Relaxed surfaces of CdTe2 (Pnnm)

Miller indices refer to the conventional cell with roughly a = 5.8 Å, b = 7.2 Å, c = 4.5 Å. A slab's termination, or an adsorbate's site, needn't be the most stable one. Unless it was free, the lattice is the bulk crystal's, which may come from another functional.

A (010) slab (4 Cd and 8 Te atoms), relaxed in r2SCAN+rVV10:
12
Lattice="4.4885 0 0 0 5.8682 0 0 0 26.8546" pbc="T T F"
Te 0 1.305 7.067
Cd 2.244 2.786 8.228
Te 0 4.858 8.588
Te 2.244 1.805 10.906
Cd 0 5.721 11.43
Te 2.244 4.065 12.471
Te 0 1.131 14.384
Cd 2.244 2.787 15.424
Te 0 4.739 15.949
Te 2.244 1.924 18.267
Cd 0 5.72 18.626
Te 2.244 4.239 19.788

A (101) slab (8 Cd and 16 Te atoms), relaxed in r2SCAN+rVV10 with the first 12 atoms held:
24
Lattice="7.2244 0 0 0 7.388 0 0 0 26.4221" pbc="T T F"
Te 6.406 2.64 10.755
Te 4.431 6.334 10.755
Cd 3.612 1.76 11.428
Cd 0 5.454 11.428
Te 0.819 0.879 12.102
Te 2.793 4.573 12.102
Te 4.431 1.673 14.32
Te 6.406 5.367 14.32
Cd 0 0.793 14.994
Cd 3.612 4.487 14.994
Te 0.819 3.606 15.667
Te 2.793 7.3 15.667
Te 4.423 3.549 6.991
Te 6.414 7.243 6.991
Cd 7.077 2.552 7.968
Cd 3.76 6.246 7.968
Te 2.798 1.797 8.404
Te 0.815 5.491 8.404
Te 6.41 0.755 18.019
Te 4.427 4.449 18.019
Cd 3.465 0.001 18.454
Cd 0.148 3.695 18.454
Te 2.801 2.697 19.432
Te 0.811 6.391 19.432

A (011) slab (8 Cd and 16 Te atoms), relaxed in r2SCAN+rVV10 with the first 10 atoms held:
24
Lattice="5.8682 0 0 0 8.5052 0 0 0 29.6302" pbc="T T F"
Te 1.108 0.004 12.477
Te 1.826 4.257 12.477
Te 4.76 1.395 13.341
Te 4.042 5.648 13.341
Cd 0 3.768 14.815
Cd 2.934 8.02 14.815
Te 1.826 1.888 16.289
Te 1.108 6.14 16.289
Te 4.042 3.279 17.154
Te 4.76 7.532 17.154
Te 0.951 3.081 8.093
Te 2.169 7.171 8.563
Te 4.777 4.753 8.956
Cd 0.25 0.58 9.092
Cd 2.928 2.967 10.171
Te 3.69 0.214 10.378
Cd 0.223 6.179 11.052
Cd 3.157 5.61 18.578
Te 0.756 3.069 19.253
Cd 5.862 0.316 19.459
Cd 3.184 2.703 20.538
Te 1.843 7.035 20.674
Te 5.104 4.617 21.067
Te 3.885 0.202 21.537

A (111) slab (10 Cd and 20 Te atoms), relaxed in r2SCAN+rVV10 with the first 12 atoms held:
30
Lattice="7.388 0 0 2.7269 8.0562 0 0 0 29.9744" pbc="T T F"
Cd 1.934 3.323 12.227
Te 6.508 3.76 13.193
Te 8.442 7.595 13.584
Cd 5.628 6.562 13.826
Te 2.814 5.53 14.067
Te 2.021 1.309 14.458
Cd 6.595 1.745 15.424
Te 3.782 2.182 16.39
Te 5.715 6.017 16.781
Cd 2.901 4.985 17.023
Te 7.476 3.952 17.264
Te 9.409 7.788 17.655
Te 3.712 2.58 7.12
Te 5.644 0.63 7.594
Te 7.457 4.723 7.883
Cd 0.853 2.019 8.014
Cd 4.786 4.422 9.096
Te 1.892 5.279 9.899
Cd 8.264 7.999 10.465
Te 1.003 0.967 10.649
Te 5.518 6.936 10.808
Te 4.723 2.711 11.382
Cd 4.015 0.15 18.787
Te 1.142 0.796 19.415
Te 2.926 4.135 19.903
Cd 7.131 3.415 20.084
Te 4.71 2.074 21.011
Te 6.482 6.137 21.018
Cd 3.364 6.6 21.076
Te 8.436 7.454 22.477

A (110) slab (12 Cd and 24 Te atoms), relaxed in r2SCAN+rVV10 with the first 16 atoms held:
36
Lattice="8.9769 0 0 0 9.3074 0 0 0 28.0447" pbc="T T F"
Cd 2.244 2.746 11.745
Cd 6.733 2.746 11.745
Cd 0 7.4 11.745
Cd 4.488 7.4 11.745
Te 2.244 9.186 12.646
Te 6.733 9.186 12.646
Te 0 3.261 13.678
Te 4.488 3.261 13.678
Te 0 5.93 14.366
Te 4.488 5.93 14.366
Te 2.244 0.005 15.399
Te 6.733 0.005 15.399
Cd 0 1.792 16.3
Cd 4.488 1.792 16.3
Cd 2.244 6.446 16.3
Cd 6.733 6.446 16.3
Te 2.704 5.438 8.072
Te 6.965 5.971 8.172
Cd 0.182 4.295 8.407
Cd 1.867 8.141 8.607
Te 8.205 8.723 8.791
Te 4.417 8.981 9.14
Te 4.484 2.341 9.809
Te 0.02 2.034 9.929
Te 2.224 5.619 10.821
Te 6.677 5.616 10.885
Te 2.189 3.576 17.159
Te 6.712 3.573 17.223
Te 4.508 7.158 18.116
Te 8.973 6.851 18.236
Te 8.905 0.21 18.905
Te 3.716 0.468 19.254
Cd 6.355 1.05 19.438
Cd 4.67 4.897 19.637
Te 2.477 3.221 19.873
Te 7.193 3.754 19.973
